Relaxed crystal structures

Mg3MnTe4 (Pmn21), relaxed in r2SCAN+rVV10:
{"group": "Pmn2_1", "cell": {"a": 9.066, "b": 7.847, "c": 7.399}, "sites": [["Mn", "2a", 0, 0.8326, 0], ["Mg", "2a", 0, 0.1648, 0.4994], ["Mg", "4b", 0.2495, 0.3327, 0.9999], ["Te", "2a", 0, 0.8317, 0.3695], ["Te", "2a", 0, 0.1611, 0.8769], ["Te", "4b", 0.2532, 0.3312, 0.3774]]}

MgMnO3 (R-3), relaxed in r2SCAN+rVV10:
{"group": "R-3", "cell": {"a": 4.921, "c": 13.661}, "sites": [["Mg", "6c", 0, 0, 0.141], ["Mn", "6c", 0, 0, 0.3422], ["O", "18f", 0.0173, 0.375, 0.9222]]}

Mg2MnF6 (P-31m), relaxed in r2SCAN+rVV10:
{"group": "P-31m", "cell": {"a": 5.112, "c": 4.501}, "sites": [["Mg", "2c", "1/3", "2/3", 0], ["Mn", "1b", 0, 0, 0.5], ["F", "6k", 0.3453, 0, 0.2332]]}

Mg2MnF6 (P42/mnm), relaxed in r2SCAN+rVV10:
{"group": "P4_2/mnm", "cell": {"a": 4.694, "c": 9.359}, "sites": [["Mn", "2a", 0, 0, 0], ["Mg", "4e", 0, 0, 0.3329], ["F", "4f", 0.3129, 0.3129, 0], ["F", "8j", 0.298, 0.298, 0.3247]]}

MnF3 (C2/c), relaxed in r2SCAN+rVV10:
{"group": "C2/c", "cell": {"a": 8.711, "b": 4.94, "c": 5.458, "beta": 124.53}, "sites": [["Mn", "4c", 0.25, 0.25, 0], ["F", "4e", 0, 0.6191, 0.25], ["F", "8f", 0.188, 0.0455, 0.2588]]}

Mg2MnWO6 (R3), relaxed in r2SCAN+rVV10:
{"group": "R3", "cell": {"a": 5.154, "c": 13.928}, "sites": [["Mg", "3a", 0, 0, 0], ["Mg", "3a", 0, 0, 0.4999], ["Mn", "3a", 0, 0, 0.216], ["W", "3a", 0, 0, 0.7041], ["O", "9b", 0.0009, 0.64, 0.435], ["O", "9b", 0.0037, 0.291, 0.6093]]}
